Relaxed structures: Pm-3m SrTiO3(100) on R-3 La4Ti3O12(10-14)

4 cells of SrTiO3(100) on 1 of La4Ti3O12(10-14), with [011] along [1-210]; the film is strained by +0.6% and −2.1% in the plane and +0.7% along its normal. The learned potential PET-MAD placed the film on the substrate, for up to three pairs of terminations. DFT then relaxed up to 6 Å on each side of the interface, with the rest of the substrate held and the rest of the film rigid, and the same atoms of each slab alone.

The interface (20 La, 120 O, 20 Sr and 35 Ti atoms), relaxed in r2SCAN+rVV10:
195
Lattice="5.5496 0 0 0 10.8004 0 0 0 51.84" pbc="T T F"
O 5.124 5.248 6.501
La 5.199 3.057 6.996
O 4.414 0.734 7.529
O 5.278 8.518 7.648
Ti 5.392 6.598 7.687
O 1.58 10.659 7.822
La 2.609 8.466 8.353
O 1.194 3.181 8.528
Ti 5.471 10.429 8.527
O 1.391 6.423 8.557
O 4.096 3.354 8.944
O 4.173 6.457 8.994
La 2.748 1.23 9.38
O 0.038 1.12 9.828
O 3.855 9.797 9.762
Ti 0.077 3.112 10.103
O 1.105 9.56 10.21
La 2.774 5.04 10.336
O 0.352 4.849 10.735
O 2.547 7.534 10.721
La 0.008 7.34 10.923
O 1.744 2.701 11.111
Ti 2.744 9.196 11.451
O 4.412 2.777 11.613
O 2.99 0.451 11.911
La 5.545 0.202 12.048
O 4.01 6.045 12.42
O 4.377 8.87 12.372
Ti 2.775 2.246 12.651
O 1.173 6.421 12.93
O 1.539 9.247 12.883
La 0 4.16 13.231
O 2.454 4.064 13.299
O 1.229 1.687 13.713
Ti 2.775 6.063 13.818
O 4.001 2.016 14.159
La 0 7.913 14.445
O 5.183 10.452 14.518
O 3.141 7.691 14.653
La 2.775 10.23 14.727
O 4.324 5.327 15.012
Ti 0 1.28 15.353
O 1.546 5.656 15.459
La 2.775 3.184 15.94
O 0.32 3.279 15.872
O 1.602 0.922 16.241
O 1.236 8.897 16.288
Ti 0 5.097 16.52
O 4.314 1.298 16.752
O 3.948 9.273 16.799
La 2.775 7.011 17.1
O 5.229 6.916 17.168
O 4.004 4.538 17.581
Ti 0 8.914 17.687
O 1.226 4.868 18.028
La 2.775 10.764 18.313
O 2.409 2.503 18.387
O 0.366 10.543 18.522
La 0 2.282 18.595
O 1.549 8.179 18.881
Ti 2.775 4.132 19.222
O 4.321 8.508 19.328
O 3.095 6.13 19.741
La 0 6.035 19.809
O 4.377 3.773 20.11
O 4.01 0.948 20.157
Ti 2.775 7.949 20.389
O 1.211 1.271 20.642
O 1.557 4.171 20.63
La 0.011 9.896 20.951
O 2.573 9.759 21.112
O 1.182 7.45 21.38
Ti 2.776 1.01 21.593
O 3.95 7.594 21.931
La 5.514 2.786 22.068
O 3.052 2.637 22.378
O 5.21 5.306 22.398
La 2.764 5.061 22.707
O 4.51 0.517 22.799
Ti 5.481 7.012 23.099
O 1.7 0.467 23.233
O 0.239 9.057 23.359
La 2.766 8.994 23.487
O 1.695 6.822 23.869
O 1.004 3.211 24.101
Ti 5.465 10.59 24.337
O 3.886 3.962 24.647
O 4.623 7.057 24.671
La 2.709 1.708 24.925
O 3.948 10.161 25.093
Ti 5.405 3.616 25.472
O 4.989 1.738 25.721
O 1.275 10.188 25.708
O 1.188 4.907 25.938
La 1.228 7.211 26.103
O 2.832 3.122 27.494
O 2.701 8.566 27.535
Ti 1.592 10.116 27.542
O 2.998 0.55 27.645
O 5.533 3.398 27.576
Ti 4.481 1.806 27.726
Ti 1.68 4.496 27.692
O 5.531 8.72 27.7
O 2.844 5.989 27.757
O 0.039 6.124 27.935
Ti 4.231 7.391 27.945
O 0.251 0.613 28.072
Sr 4.385 4.607 29.625
Sr 1.67 1.885 29.687
O 4.265 2.033 29.657
O 1.55 4.483 29.665
Sr 1.508 7.343 29.733
O 4.109 7.489 29.731
O 1.672 9.93 29.704
Sr 4.364 10.073 29.685
O 3.014 0.512 31.633
O 0.225 0.651 31.583
Ti 1.578 4.601 31.626
O 2.971 5.907 31.621
O 0.183 6.041 31.563
O 0.061 8.741 31.63
Ti 1.591 10.017 31.593
Ti 4.36 1.938 31.655
O 2.844 3.196 31.698
O 0.065 3.355 31.677
Ti 4.317 7.341 31.716
O 2.839 8.588 31.776
Sr 1.541 1.924 33.608
O 4.316 1.924 33.608
O 1.541 4.624 33.608
Sr 4.316 4.624 33.608
Sr 1.541 7.324 33.608
O 4.316 7.324 33.608
O 1.541 10.024 33.608
Sr 4.316 10.024 33.608
O 0.154 0.574 35.573
O 2.929 0.574 35.573
Ti 4.316 1.924 35.573
O 0.154 3.274 35.573
O 2.929 3.274 35.573
Ti 1.541 4.624 35.573
O 0.154 5.974 35.573
O 2.929 5.974 35.573
Ti 4.316 7.324 35.573
O 0.154 8.674 35.573
O 2.929 8.674 35.573
Ti 1.541 10.024 35.573
Sr 1.541 1.924 37.538
O 4.316 1.924 37.538
O 1.541 4.624 37.538
Sr 4.316 4.624 37.538
Sr 1.541 7.324 37.538
O 4.316 7.324 37.538
O 1.541 10.024 37.538
Sr 4.316 10.024 37.538
O 0.154 0.574 39.502
O 2.929 0.574 39.502
Ti 4.316 1.924 39.502
O 0.154 3.274 39.502
O 2.929 3.274 39.502
Ti 1.541 4.624 39.502
O 0.154 5.974 39.502
O 2.929 5.974 39.502
Ti 4.316 7.324 39.502
O 0.154 8.674 39.502
O 2.929 8.674 39.502
Ti 1.541 10.024 39.502
Sr 1.546 1.926 41.409
O 4.315 1.922 41.447
O 1.54 4.622 41.447
Sr 4.321 4.626 41.409
Sr 1.546 7.326 41.409
O 4.315 7.322 41.447
O 1.54 10.022 41.447
Sr 4.321 10.027 41.409
O 0.153 0.571 43.42
O 2.929 0.572 43.421
O 0.154 3.272 43.421
O 2.928 3.271 43.42
O 0.153 5.971 43.42
O 2.929 5.972 43.421
O 0.154 8.672 43.421
O 2.928 8.671 43.42
Ti 4.324 1.926 43.464
Ti 1.55 4.626 43.464
Ti 4.324 7.326 43.464
Ti 1.55 10.026 43.464
Sr 1.552 1.927 45.179
Sr 4.326 4.627 45.179
Sr 1.552 7.327 45.179
Sr 4.326 10.027 45.179
O 4.313 1.921 45.377
O 1.538 4.621 45.377
O 4.313 7.321 45.377
O 1.538 10.021 45.377

The strained slab of Pm-3m SrTiO3(100) alone (60 O, 20 Sr and 20 Ti atoms), relaxed in r2SCAN+rVV10:
100
Lattice="5.5496 0 0 0 10.8004 0 0 0 30.72" pbc="T T F"
O 0.158 0.526 6.553
O 2.929 0.543 6.552
Ti 4.321 1.974 6.64
O 0.173 3.226 6.553
O 2.952 3.243 6.555
Ti 1.545 4.675 6.639
O 0.158 5.926 6.552
O 2.929 5.944 6.551
Ti 4.321 7.374 6.64
O 0.173 8.626 6.553
O 2.952 8.644 6.554
Ti 1.545 10.075 6.64
Sr 1.543 1.941 8.377
Sr 4.319 4.639 8.376
Sr 1.544 7.341 8.378
Sr 4.319 10.039 8.376
O 4.329 1.915 8.49
O 1.554 4.619 8.49
O 4.328 7.315 8.49
O 1.554 10.018 8.49
O 3.07 0.447 10.456
O 0.294 0.694 10.455
Ti 4.306 1.935 10.469
O 2.822 3.15 10.454
O 0.048 3.391 10.454
Ti 1.534 4.638 10.469
O 3.069 5.847 10.456
O 0.293 6.094 10.455
Ti 4.307 7.335 10.469
O 2.822 8.55 10.454
O 0.049 8.791 10.454
Ti 1.534 10.039 10.469
Sr 1.549 1.927 12.407
O 4.324 1.927 12.407
O 1.549 4.627 12.407
Sr 4.324 4.627 12.407
Sr 1.549 7.327 12.407
O 4.324 7.327 12.407
O 1.549 10.027 12.407
Sr 4.324 10.027 12.407
O 0.162 0.577 14.372
O 2.936 0.577 14.372
Ti 4.324 1.927 14.372
O 0.162 3.277 14.372
O 2.936 3.277 14.372
Ti 1.549 4.627 14.372
O 0.162 5.977 14.372
O 2.936 5.977 14.372
Ti 4.324 7.327 14.372
O 0.162 8.677 14.372
O 2.936 8.677 14.372
Ti 1.549 10.027 14.372
Sr 1.549 1.927 16.336
O 4.324 1.927 16.336
O 1.549 4.627 16.336
Sr 4.324 4.627 16.336
Sr 1.549 7.327 16.336
O 4.324 7.327 16.336
O 1.549 10.027 16.336
Sr 4.324 10.027 16.336
O 0.162 0.577 18.301
O 2.936 0.577 18.301
Ti 4.324 1.927 18.301
O 0.162 3.277 18.301
O 2.936 3.277 18.301
Ti 1.549 4.627 18.301
O 0.162 5.977 18.301
O 2.936 5.977 18.301
Ti 4.324 7.327 18.301
O 0.162 8.677 18.301
O 2.936 8.677 18.301
Ti 1.549 10.027 18.301
Sr 1.554 1.929 20.208
O 4.323 1.925 20.245
O 1.548 4.625 20.245
Sr 4.329 4.629 20.208
Sr 1.554 7.329 20.208
O 4.323 7.325 20.245
O 1.548 10.025 20.245
Sr 4.329 10.029 20.208
O 0.16 0.574 22.219
O 2.937 0.575 22.22
O 0.162 3.275 22.22
O 2.935 3.274 22.219
O 0.16 5.974 22.219
O 2.937 5.975 22.22
O 0.162 8.675 22.22
O 2.935 8.674 22.219
Ti 4.332 1.929 22.263
Ti 1.557 4.629 22.263
Ti 4.332 7.329 22.263
Ti 1.557 10.029 22.263
Sr 1.559 1.93 23.978
Sr 4.334 4.63 23.978
Sr 1.559 7.33 23.978
Sr 4.334 10.03 23.978
O 4.32 1.924 24.176
O 1.546 4.624 24.176
O 4.32 7.324 24.176
O 1.546 10.024 24.176

The interface (20 La, 120 O, 20 Sr and 35 Ti atoms), relaxed in r2SCAN+rVV10:
195
Lattice="5.5496 0 0 0 10.8004 0 0 0 53.76" pbc="T T F"
O 0.248 5.388 7.21
O 3.499 6.895 7.49
La 2.281 4.884 7.88
Ti 5.168 6.651 8.363
O 5.436 8.558 8.761
O 1.618 10.687 8.778
La 2.636 8.349 9.096
O 1.364 3.321 9.438
O 1.369 6.355 9.374
Ti 0.116 10.243 9.704
O 3.977 3.528 9.784
O 4.219 6.295 9.905
O 5.262 1.197 10.349
La 2.8 1.381 10.273
Ti 0.018 3.215 10.639
O 3.785 9.83 10.578
O 1.006 9.719 11.181
La 2.8 4.988 11.419
O 2.484 7.594 11.524
O 0.377 4.798 11.631
La 0.034 7.266 11.679
O 1.51 2.439 12
Ti 2.813 9.216 12.315
O 4.236 2.857 12.382
O 3.073 0.432 12.823
La 5.547 0.335 12.932
O 4.01 6.045 13.244
O 4.377 8.87 13.197
Ti 2.775 2.246 13.476
O 1.539 9.247 13.707
O 1.173 6.421 13.755
O 2.454 4.064 14.123
La 0 4.16 14.055
O 1.229 1.687 14.537
Ti 2.775 6.063 14.643
O 4.001 2.016 14.984
La 0 7.913 15.269
O 5.183 10.452 15.343
O 3.141 7.691 15.477
La 2.775 10.23 15.551
O 4.324 5.327 15.837
Ti 0 1.28 16.177
O 1.546 5.656 16.283
O 0.32 3.279 16.697
La 2.775 3.184 16.765
O 1.602 0.922 17.065
O 1.236 8.897 17.113
Ti 0 5.097 17.345
O 4.314 1.298 17.576
O 3.948 9.273 17.624
La 2.775 7.011 17.924
O 5.229 6.916 17.992
O 4.004 4.538 18.406
Ti 0 8.914 18.512
O 1.226 4.868 18.852
La 2.775 10.764 19.138
O 2.409 2.503 19.212
O 0.366 10.543 19.346
La 0 2.282 19.42
O 1.549 8.179 19.705
Ti 2.775 4.132 20.046
O 4.321 8.508 20.152
La 0 6.035 20.634
O 3.095 6.13 20.566
O 4.377 3.773 20.934
O 4.01 0.948 20.982
Ti 2.775 7.949 21.213
O 1.54 4.16 21.433
O 1.172 1.306 21.534
La 0.005 9.83 21.757
O 2.478 9.766 21.889
O 1.324 7.338 22.312
Ti 2.753 0.977 22.401
O 4.061 7.771 22.666
La 5.504 2.874 22.944
O 5.149 5.388 23.08
O 3.087 2.592 23.206
La 2.761 5.205 23.32
O 4.519 0.423 23.502
Ti 5.491 6.991 24.044
O 1.758 0.387 24.17
O 0.284 9.001 24.332
La 2.746 8.844 24.39
O 1.231 3.861 24.729
O 1.541 6.678 24.918
Ti 5.433 10.75 24.988
O 4.107 6.899 25.183
O 4.044 3.9 25.436
La 2.909 1.81 25.734
O 0.034 1.681 25.889
O 3.948 10.302 25.923
Ti 0.185 3.658 26.159
La 2.824 5.705 26.93
O 0.044 5.288 27.079
O 1.913 3.376 27.186
O 3.815 1.746 28.552
O 3.772 7.186 28.602
O 1.153 7.117 28.793
Ti 2.508 3.043 28.949
O 3.759 4.507 28.937
Ti 5.439 5.767 28.893
O 1.007 9.843 28.885
Ti 5.267 0.428 29.016
Ti 2.526 8.573 29.035
O 3.79 9.886 29.046
O 1.028 1.727 29.116
O 1.077 4.477 29.391
Sr 5.271 8.519 30.803
Sr 2.461 0.406 30.878
O 5.11 0.454 30.86
O 2.643 2.954 30.921
Sr 5.252 3.129 30.885
Sr 2.549 5.8 30.859
O 5.11 5.987 30.901
O 2.47 8.419 30.856
O 1.16 4.542 32.747
O 0.97 1.839 32.829
Ti 2.493 3.108 32.825
Ti 5.252 5.832 32.803
O 3.931 9.751 32.827
O 1.153 9.945 32.783
Ti 5.234 0.421 32.878
O 3.758 1.637 32.94
O 3.94 4.37 32.852
O 3.72 7.068 32.918
O 0.969 7.266 32.87
Ti 2.481 8.492 32.894
Sr 2.458 0.406 34.804
O 5.233 0.406 34.804
O 2.458 3.106 34.804
Sr 5.233 3.106 34.804
Sr 2.458 5.806 34.804
O 5.233 5.806 34.804
O 2.458 8.507 34.804
Sr 5.233 8.507 34.804
Ti 5.233 0.406 36.769
O 1.071 1.756 36.769
O 3.846 1.756 36.769
Ti 2.458 3.106 36.769
O 1.071 4.456 36.769
O 3.846 4.456 36.769
Ti 5.233 5.806 36.769
O 1.071 7.157 36.769
O 3.846 7.157 36.769
Ti 2.458 8.507 36.769
O 1.071 9.857 36.769
O 3.846 9.857 36.769
Sr 2.458 0.406 38.734
O 5.233 0.406 38.734
O 2.458 3.106 38.734
Sr 5.233 3.106 38.734
Sr 2.458 5.806 38.734
O 5.233 5.806 38.734
O 2.458 8.507 38.734
Sr 5.233 8.507 38.734
Ti 5.233 0.406 40.699
O 1.071 1.756 40.699
O 3.846 1.756 40.699
Ti 2.458 3.106 40.699
O 1.071 4.456 40.699
O 3.846 4.456 40.699
Ti 5.233 5.806 40.699
O 1.071 7.157 40.699
O 3.846 7.157 40.699
Ti 2.458 8.507 40.699
O 1.071 9.857 40.699
O 3.846 9.857 40.699
Sr 2.463 0.409 42.605
O 5.232 0.404 42.643
O 2.457 3.104 42.643
Sr 5.238 3.109 42.605
Sr 2.463 5.809 42.605
O 5.232 5.804 42.643
O 2.457 8.505 42.643
Sr 5.238 8.509 42.605
O 1.071 1.754 44.617
O 3.844 1.753 44.617
O 1.07 4.453 44.617
O 3.846 4.454 44.617
O 1.071 7.154 44.617
O 3.844 7.153 44.617
O 1.07 9.854 44.617
O 3.846 9.854 44.617
Ti 5.241 0.409 44.66
Ti 2.467 3.109 44.66
Ti 5.241 5.809 44.66
Ti 2.467 8.509 44.66
Sr 2.468 0.409 46.376
Sr 5.243 3.109 46.376
Sr 2.468 5.809 46.376
Sr 5.243 8.509 46.376
O 5.23 0.403 46.574
O 2.455 3.104 46.574
O 5.23 5.804 46.574
O 2.455 8.504 46.574

The interface (20 La, 120 O, 20 Sr and 35 Ti atoms), relaxed in r2SCAN+rVV10:
195
Lattice="5.5496 0 0 0 10.8004 0 0 0 53.76" pbc="T T F"
O 5.124 5.248 7.378
La 5.199 3.057 7.873
O 4.414 0.734 8.406
O 5.278 8.518 8.525
Ti 5.392 6.598 8.564
O 1.58 10.659 8.699
La 2.609 8.466 9.23
O 1.194 3.181 9.405
O 1.391 6.423 9.434
Ti 5.471 10.429 9.404
O 4.096 3.354 9.821
O 4.173 6.457 9.871
La 2.748 1.23 10.257
O 3.855 9.797 10.639
O 0.038 1.12 10.705
Ti 0.077 3.112 10.98
O 1.105 9.56 11.087
La 2.774 5.04 11.213
O 0.352 4.849 11.612
O 2.547 7.534 11.598
La 0.008 7.34 11.8
O 1.744 2.701 11.988
Ti 2.744 9.196 12.328
O 4.412 2.777 12.49
O 2.99 0.451 12.788
La 5.545 0.202 12.925
O 4.377 8.87 13.249
O 4.01 6.045 13.297
Ti 2.775 2.246 13.528
O 1.173 6.421 13.808
O 1.539 9.247 13.76
La 0 4.16 14.108
O 2.454 4.064 14.176
O 1.229 1.687 14.59
Ti 2.775 6.063 14.695
O 4.001 2.016 15.036
La 0 7.913 15.322
O 5.183 10.452 15.395
O 3.141 7.691 15.53
La 2.775 10.23 15.604
O 4.324 5.327 15.889
Ti 0 1.28 16.23
O 1.546 5.656 16.336
O 0.32 3.279 16.75
La 2.775 3.184 16.818
O 1.602 0.922 17.118
O 1.236 8.897 17.166
Ti 0 5.097 17.397
O 4.314 1.298 17.629
O 3.948 9.273 17.676
O 5.229 6.916 18.045
La 2.775 7.011 17.977
O 4.004 4.538 18.458
Ti 0 8.914 18.564
O 1.226 4.868 18.905
La 2.775 10.764 19.191
O 2.409 2.503 19.264
O 0.366 10.543 19.399
La 0 2.282 19.473
O 1.549 8.179 19.758
Ti 2.775 4.132 20.099
O 4.321 8.508 20.205
O 3.095 6.13 20.618
La 0 6.035 20.686
O 4.01 0.948 21.034
O 4.377 3.773 20.987
Ti 2.775 7.949 21.266
O 1.507 4.133 21.47
O 1.225 1.327 21.579
La 5.548 9.898 21.855
O 2.466 9.787 21.995
O 1.182 7.422 22.288
Ti 2.819 1.04 22.481
O 4.05 7.766 22.674
La 0.12 2.918 23.005
O 5.127 5.267 23.32
O 3.184 2.623 23.446
Ti 5.51 7.002 23.746
O 4.183 0.258 23.835
O 1.446 0.626 24.114
O 0.259 9.013 24.298
La 2.79 8.962 24.41
La 2.865 5.054 24.45
O 1.46 6.862 24.901
O 4.157 7.007 25.15
O 1.181 3.496 25.283
Ti 0.038 10.738 25.258
La 2.842 1.525 25.844
O 5.259 1.524 26.244
O 4.144 9.806 26.312
O 3.726 3.8 26.384
O 1.384 10.096 26.493
La 0.114 7.942 26.602
Ti 0.006 3.806 26.71
O 0.32 5.525 26.988
O 0.292 3.342 28.531
Sr 0.122 0.784 28.634
Sr 2.887 9.189 28.636
O 2.914 1.071 28.658
O 0.145 8.737 28.84
Sr 2.927 3.713 28.877
O 3.002 6.515 28.867
Sr 0.177 6.216 29.227
Ti 2.934 0.916 30.591
O 4.255 10.269 30.578
O 1.508 10.389 30.586
O 4.435 2.157 30.679
O 4.328 4.836 30.666
O 1.557 4.92 30.705
Ti 2.954 6.388 30.703
Ti 0.152 9.012 30.73
O 1.641 2.293 30.764
Ti 0.183 3.522 30.796
O 1.592 7.675 30.896
O 4.411 7.576 30.965
Sr 0.185 0.872 32.712
O 2.972 0.865 32.662
O 0.168 3.575 32.67
Sr 2.96 3.603 32.702
O 2.954 6.21 32.743
Sr 2.959 9.02 32.706
O 0.186 9.105 32.705
Sr 0.198 6.31 32.773
Ti 2.96 0.893 34.651
O 1.573 2.243 34.651
O 4.348 2.243 34.651
Ti 0.186 3.593 34.651
O 1.573 4.943 34.651
O 4.348 4.943 34.651
Ti 2.96 6.293 34.651
O 1.573 7.643 34.651
O 4.348 7.643 34.651
Ti 0.186 8.993 34.651
O 1.573 10.343 34.651
O 4.348 10.343 34.651
Sr 0.186 0.893 36.615
O 2.96 0.893 36.615
O 0.186 3.593 36.615
Sr 2.96 3.593 36.615
Sr 0.186 6.293 36.615
O 2.96 6.293 36.615
O 0.186 8.993 36.615
Sr 2.96 8.993 36.615
Ti 2.96 0.893 38.58
O 1.573 2.243 38.58
O 4.348 2.243 38.58
Ti 0.186 3.593 38.58
O 1.573 4.943 38.58
O 4.348 4.943 38.58
Ti 2.96 6.293 38.58
O 1.573 7.643 38.58
O 4.348 7.643 38.58
Ti 0.186 8.993 38.58
O 1.573 10.343 38.58
O 4.348 10.343 38.58
Sr 0.186 0.893 40.545
O 2.96 0.893 40.545
O 0.186 3.593 40.545
Sr 2.96 3.593 40.545
Sr 0.186 6.293 40.545
O 2.96 6.293 40.545
O 0.186 8.993 40.545
Sr 2.96 8.993 40.545
Ti 2.934 0.898 42.476
O 1.589 2.243 42.493
O 4.367 2.234 42.494
Ti 0.159 3.598 42.476
O 1.592 4.934 42.494
O 4.364 4.943 42.493
Ti 2.934 6.298 42.476
O 1.589 7.643 42.493
O 4.367 7.634 42.494
Ti 0.159 8.998 42.476
O 1.592 10.334 42.494
O 4.364 10.343 42.493
Sr 0.152 0.896 44.546
O 2.976 0.89 44.452
O 0.202 3.59 44.452
Sr 2.927 3.596 44.546
Sr 0.152 6.296 44.546
O 2.976 6.29 44.452
O 0.202 8.991 44.452
Sr 2.927 8.997 44.546
Ti 2.894 0.895 46.301
Ti 0.119 3.595 46.301
Ti 2.894 6.295 46.301
Ti 0.119 8.995 46.301
O 1.622 2.243 46.395
O 4.397 2.238 46.4
O 1.622 4.938 46.4
O 4.396 4.944 46.395
O 1.622 7.644 46.395
O 4.397 7.638 46.4
O 1.622 10.338 46.4
O 4.396 10.344 46.395

The strained slab of Pm-3m SrTiO3(100) alone (60 O, 20 Sr and 20 Ti atoms), relaxed in r2SCAN+rVV10:
100
Lattice="5.5496 0 0 0 10.8004 0 0 0 30.72" pbc="T T F"
O 2.963 0.898 6.542
O 0.178 3.599 6.542
O 2.963 6.299 6.542
O 0.179 8.999 6.542
Sr 0.182 0.901 6.735
Sr 2.961 3.6 6.735
Sr 0.182 6.301 6.735
Sr 2.961 9 6.735
Ti 2.959 0.9 8.461
O 4.412 2.182 8.505
O 1.637 2.315 8.501
Ti 0.184 3.601 8.461
O 4.279 4.882 8.506
O 1.504 5.015 8.502
Ti 2.959 6.301 8.461
O 4.412 7.582 8.505
O 1.637 7.715 8.502
Ti 0.184 9.001 8.461
O 4.279 10.282 8.506
O 1.505 10.415 8.502
Sr 0.183 0.899 10.513
O 2.956 0.9 10.471
O 0.185 3.599 10.471
Sr 2.958 3.599 10.513
Sr 0.184 6.299 10.513
O 2.956 6.3 10.471
O 0.185 8.999 10.471
Sr 2.958 8.998 10.513
Ti 2.958 0.899 12.423
O 1.57 2.249 12.423
O 4.345 2.249 12.423
Ti 0.183 3.599 12.423
O 1.57 4.949 12.423
O 4.345 4.949 12.423
Ti 2.958 6.3 12.423
O 1.57 7.65 12.423
O 4.345 7.65 12.423
Ti 0.183 9 12.423
O 1.57 10.35 12.423
O 4.345 10.35 12.423
Sr 0.183 0.899 14.388
O 2.958 0.899 14.388
O 0.183 3.599 14.388
Sr 2.958 3.599 14.388
Sr 0.183 6.3 14.388
O 2.958 6.3 14.388
O 0.183 9 14.388
Sr 2.958 9 14.388
Ti 2.958 0.899 16.353
O 1.57 2.249 16.353
O 4.345 2.249 16.353
Ti 0.183 3.599 16.353
O 1.57 4.949 16.353
O 4.345 4.949 16.353
Ti 2.958 6.3 16.353
O 1.57 7.65 16.353
O 4.345 7.65 16.353
Ti 0.183 9 16.353
O 1.57 10.35 16.353
O 4.345 10.35 16.353
Sr 0.183 0.899 18.317
O 2.958 0.899 18.317
O 0.183 3.599 18.317
Sr 2.958 3.599 18.317
Sr 0.183 6.3 18.317
O 2.958 6.3 18.317
O 0.183 9 18.317
Sr 2.958 9 18.317
Ti 2.931 0.904 20.249
Ti 0.156 3.604 20.249
Ti 2.931 6.304 20.249
Ti 0.156 9.004 20.249
O 1.586 2.249 20.265
O 4.364 2.24 20.267
O 1.589 4.94 20.267
O 4.361 4.949 20.265
O 1.586 7.649 20.265
O 4.364 7.64 20.267
O 1.589 10.34 20.267
O 4.361 10.35 20.265
O 2.973 0.897 22.224
O 0.199 3.597 22.224
O 2.973 6.297 22.224
O 0.199 8.997 22.224
Sr 0.149 0.903 22.319
Sr 2.924 3.603 22.319
Sr 0.149 6.303 22.319
Sr 2.924 9.003 22.319
Ti 2.891 0.901 24.074
Ti 0.116 3.601 24.074
Ti 2.891 6.301 24.074
Ti 0.116 9.002 24.074
O 1.619 2.25 24.168
O 4.394 2.244 24.173
O 1.619 4.944 24.173
O 4.393 4.95 24.168
O 1.619 7.65 24.168
O 4.394 7.644 24.173
O 1.619 10.345 24.173
O 4.393 10.35 24.168
